Relaxed point defects in Zn3BeS4 (R3m)

Each is one defect in a periodic cell, named by the atoms that it adds and removes. Nearby atoms may have rearranged, and its site needn't be the most stable one. Unless it was free, the lattice is the bulk crystal's, which may come from another functional.

One interstitial F atom (Be7FS28Zn21, charge +1), loosely relaxed in HSE06:
57
Lattice="-9.3054 3.2235 0 -1.8611 9.6705 0 0 -4.298 -12.1981" pbc="T T T"
Zn -9.325 5.386 -12.151
Zn -1.846 -1.067 -12.13
S -7.428 0.022 -11.46
S -3.715 0.035 -11.369
S -5.624 3.248 -11.367
S -1.895 3.269 -11.363
S -1.853 -3.242 -11.343
S -9.318 3.264 -11.285
S -7.434 6.497 -11.328
Be -7.26 0.094 -9.46
Be -6.818 6.233 -9.434
Be -3.693 0.102 -9.326
Be -5.681 3.197 -9.308
Be -2.183 3.276 -9.317
Be -3.743 6.212 -9.302
Be -9.412 3.566 -9.218
S -5.587 1.079 -8.685
S -1.998 1.295 -8.681
S -7.396 4.42 -8.662
S -5.404 7.534 -8.661
S -3.933 4.22 -8.629
S -9.962 7.872 -8.494
S -10.934 9.72 -8.473
F -9.533 2.373 -8.356
Zn -1.921 1.075 -6.36
Zn -5.631 1.06 -6.333
Zn -7.475 4.317 -6.325
Zn -3.803 4.256 -6.261
Zn -5.611 7.486 -6.319
Zn -1.88 7.443 -6.191
Zn -9.439 7.54 -6.153
S -1.891 -1.079 -5.527
S -3.773 2.11 -5.465
S -7.477 2.152 -5.511
S -9.358 5.357 -5.51
S -7.492 8.576 -5.526
S -5.635 5.369 -5.447
S -1.985 5.325 -5.301
Zn -7.47 2.141 -3.177
Zn -9.348 5.373 -3.177
Zn -7.49 8.606 -3.183
Zn -3.754 8.596 -3.199
Zn -3.739 2.153 -3.146
Zn -5.629 5.385 -3.127
Zn -1.905 5.354 -2.992
S -9.333 3.221 -2.362
S -5.608 3.222 -2.341
S -7.501 6.465 -2.334
S -3.778 6.473 -2.296
S -9.32 9.687 -2.276
S -5.615 9.664 -2.346
S -1.88 3.188 -2.247
Zn -0.014 0.009 -0.058
Zn -5.541 3.254 -0.046
Zn -7.491 6.509 -0.026
Zn -3.754 6.487 -0.001
Zn -5.585 9.683 -0.049

One interstitial F atom (Be7FS28Zn21, atomic moments summing to 0.7 μB), loosely relaxed in HSE06:
57
Lattice="-9.3054 3.2235 0 -1.8611 9.6705 0 0 -4.298 -12.1981" pbc="T T T"
Zn -7.504 2.18 -12.152
Zn -9.329 5.386 -12.175
Zn -1.879 -1.047 -12.115
S -1.894 -3.228 -11.359
S -7.467 0.003 -11.376
S -3.761 0.036 -11.364
S -5.619 3.241 -11.364
S -1.895 3.264 -11.373
S -7.456 6.488 -11.379
S -9.335 3.264 -11.248
Be -7.384 -0.17 -9.315
Be -3.766 0.085 -9.295
Be -5.653 3.231 -9.295
Be -1.968 3.284 -9.302
Be -3.834 6.297 -9.301
Be -7.361 6.522 -9.302
Be -9.34 3.66 -9.174
S -5.655 1.071 -8.675
S -2.012 1.292 -8.685
S -7.358 4.497 -8.68
S -9.282 7.456 -8.671
S -5.554 7.595 -8.68
S -3.83 4.246 -8.65
S -0.016 -2.964 -8.512
F -9.383 2.577 -8.167
Zn -1.895 1.073 -6.367
Zn -7.475 4.295 -6.36
Zn -5.618 1.047 -6.339
Zn -3.77 4.261 -6.295
Zn -9.332 7.485 -6.33
Zn -5.616 7.509 -6.348
Zn -1.892 7.426 -6.237
S -1.886 -1.089 -5.516
S -7.477 2.132 -5.513
S -3.76 2.113 -5.465
S -9.336 5.341 -5.484
S -5.618 5.37 -5.475
S -7.478 8.574 -5.486
S -1.89 5.27 -5.397
Zn -7.475 2.135 -3.189
Zn -9.34 5.367 -3.164
Zn -5.629 5.386 -3.156
Zn -7.486 8.581 -3.161
Zn -3.756 8.589 -3.196
Zn -3.744 2.141 -3.146
Zn -1.891 5.325 -3.087
S -9.335 3.212 -2.345
S -5.616 3.225 -2.348
S -7.491 6.444 -2.287
S -3.756 6.449 -2.324
S -9.333 9.668 -2.301
S -5.614 9.653 -2.334
S -1.882 3.187 -2.247
Zn -0.029 0.021 -0.032
Zn -5.606 3.249 -0.04
Zn -3.754 6.478 -0.009
Zn -5.619 9.684 -0.022

One interstitial F atom (Be7FS28Zn21, charge -1), loosely relaxed in HSE06:
57
Lattice="-9.3054 3.2235 0 -1.8611 9.6705 0 0 -4.298 -12.1981" pbc="T T T"
Zn -5.573 -1.12 -12.127
Zn -9.275 5.393 -12.125
Zn -5.62 5.391 -12.127
S -1.843 -3.227 -11.37
S -7.442 0.014 -11.377
S -3.704 0.02 -11.375
S -9.313 3.21 -11.371
S -5.574 3.204 -11.374
S -1.874 3.233 -11.369
S -7.448 6.444 -11.186
Be -7.505 0.012 -9.294
Be -3.619 0.033 -9.287
Be -5.614 3.115 -9.287
Be -9.286 3.161 -9.289
Be -1.934 3.304 -9.283
Be -3.68 6.496 -9.286
Be -7.443 6.453 -8.967
S -5.551 1.018 -8.674
S -9.301 1.073 -8.655
S -1.824 1.142 -8.676
S -7.441 4.028 -8.7
S -3.783 4.309 -8.671
S -9.521 7.657 -8.705
S -5.357 7.662 -8.699
F -7.441 6.442 -7.445
Zn -7.449 4.322 -6.379
Zn -9.275 7.512 -6.379
Zn -5.616 7.502 -6.374
Zn -9.312 1.077 -6.314
Zn -5.594 1.084 -6.342
Zn -1.868 1.06 -6.345
Zn -3.708 4.305 -6.337
S -1.879 -1.08 -5.475
S -7.445 2.154 -5.475
S -3.721 2.15 -5.489
S -5.559 5.349 -5.456
S -9.335 5.36 -5.469
S -1.842 5.371 -5.475
S -7.441 8.633 -5.454
Zn -7.432 2.133 -3.166
Zn -3.735 2.139 -3.171
Zn -5.583 5.34 -3.157
Zn -9.317 5.367 -3.178
Zn -1.842 5.384 -3.166
Zn -7.445 8.614 -3.156
Zn -3.74 8.611 -3.168
S -3.721 6.449 -2.35
S -9.298 3.216 -2.337
S -5.579 3.198 -2.272
S -1.871 3.229 -2.339
S -7.444 6.448 -2.348
S -9.294 9.678 -2.269
S -5.594 9.677 -2.272
Zn -9.297 3.223 -0.019
Zn -1.867 3.217 -0.02
Zn -7.445 6.453 -0.027
Zn -3.717 6.45 -0.038
